Relaxed surfaces of HfZrCu2 (P1)

Miller indices refer to the conventional cell with roughly a = 5.2 Å, b = 5.2 Å, c = 5.2 Å, alpha = 97.8°, beta = 99.0°, gamma = 102.9°. A slab's termination, or an adsorbate's site, needn't be the most stable one. Unless it was free, the lattice is the bulk crystal's, which may come from another functional.

A (001) slab (12 Cu, 6 Hf and 6 Zr atoms), relaxed in r2SCAN with the first 8 atoms held:
24
Lattice="5.209 0 0 1.1247 5.1223 0 0 0 28.3851" pbc="T T F"
Zr 1.132 2.595 12.588
Zr 3.882 4.897 12.763
Cu 3.764 2.174 13.4
Cu 0.203 0.079 13.491
Cu 5.345 3.412 14.93
Cu 1.776 1.342 15.041
Hf 2.794 3.746 15.625
Hf 4.396 0.886 15.797
Zr 2.057 1.579 7.632
Zr 4.862 3.888 7.814
Cu 4.647 1.21 8.31
Cu 2.254 4.217 8.319
Cu 0.991 2.485 9.827
Cu 2.657 0.383 9.925
Hf 3.616 2.8 10.586
Hf 1.199 5.089 10.699
Zr 5.435 3.52 17.694
Zr 1.937 0.75 17.789
Cu 2.864 3.169 18.515
Cu 4.55 1.025 18.594
Cu 4.402 4.427 20.142
Cu 0.868 2.325 20.152
Hf 1.801 4.782 20.54
Hf 3.444 1.932 20.744

A (010) slab (12 Cu, 6 Hf and 6 Zr atoms), relaxed in r2SCAN with the first 8 atoms held:
24
Lattice="5.209 0 0 -0.8084 5.1659 0 0 0 29.0333" pbc="T T F"
Cu 0.651 3.586 12.545
Hf 3.271 4.252 13.125
Cu 4.288 1.842 13.522
Zr 1.633 1.071 13.695
Hf 0.545 3.693 15.323
Cu 3.096 2.95 15.532
Zr 4.092 0.502 15.932
Cu 1.514 1.229 16.488
Cu 1.819 4.435 7.66
Hf -0.789 5.128 8.191
Cu 0.252 2.711 8.488
Zr 2.836 2.009 8.613
Hf 1.704 4.62 10.27
Cu 4.25 3.837 10.494
Zr 0.002 1.377 10.896
Cu 2.629 2.151 11.415
Cu 4.736 2.672 17.604
Hf 2.149 3.379 18.172
Cu 3.143 0.944 18.578
Zr 0.485 0.151 18.756
Hf 4.555 2.77 20.349
Cu 1.93 2.073 20.556
Zr 2.139 4.798 20.932
Cu 0.332 0.364 21.363

A (100) slab (12 Cu, 6 Hf and 6 Zr atoms), relaxed in r2SCAN with the first 8 atoms held:
24
Lattice="5.2443 0 0 0.698 5.1819 0 0 0 28.6419" pbc="T T F"
Cu 4.251 1.23 12.496
Hf 1.684 0.747 13.077
Zr 5.571 3.712 13.336
Cu 3.012 3.175 13.917
Hf 4.134 0.99 15.248
Cu 1.463 1.915 15.462
Cu 4.705 3.475 15.956
Zr 2.047 4.431 16.146
Cu 0.351 0.308 7.707
Hf 3.666 4.848 8.257
Zr 1.4 2.735 8.417
Cu 4.083 2.126 8.766
Hf 0.735 5.171 10.289
Cu 2.606 0.957 10.471
Cu 0.589 2.475 10.96
Zr 3.199 3.474 11.126
Cu 3.12 2.21 17.477
Hf 0.548 1.691 18.12
Zr 4.423 4.69 18.331
Cu 1.879 4.131 18.913
Hf 3.011 2 20.121
Cu 5.559 2.887 20.476
Cu 3.655 4.541 20.931
Zr 0.315 0.224 21.003

A (1-10) slab (12 Cu, 6 Hf and 6 Zr atoms), relaxed in r2SCAN with the first 8 atoms held:
24
Lattice="5.2287 0 0 -1.5054 6.376 0 0 0 25.6833" pbc="T T F"
Hf 4.395 3.142 11.572
Cu 2.38 1.227 11.845
Cu 1.857 3.842 11.83
Hf 3.459 6.328 12.1
Zr 0.701 5.45 13.626
Cu 3.836 1.588 13.876
Cu 3.337 4.184 13.869
Zr 1.264 2.275 14.111
Cu 2.757 0.737 7.728
Cu 1.653 4.48 7.738
Hf 0.106 0.001 7.781
Hf 4.335 3.205 8.141
Zr 1.542 2.292 9.561
Cu 4.138 1.048 9.828
Cu 3.129 4.824 9.81
Zr 0.566 5.481 9.997
Hf 3.586 6.316 15.691
Cu 2.545 0.613 15.899
Cu 1.581 4.359 15.89
Hf 4.134 3.115 16.141
Zr 1.344 2.202 17.653
Cu 4.055 0.925 17.939
Cu 2.954 4.685 17.946
Zr 0.345 5.416 17.937
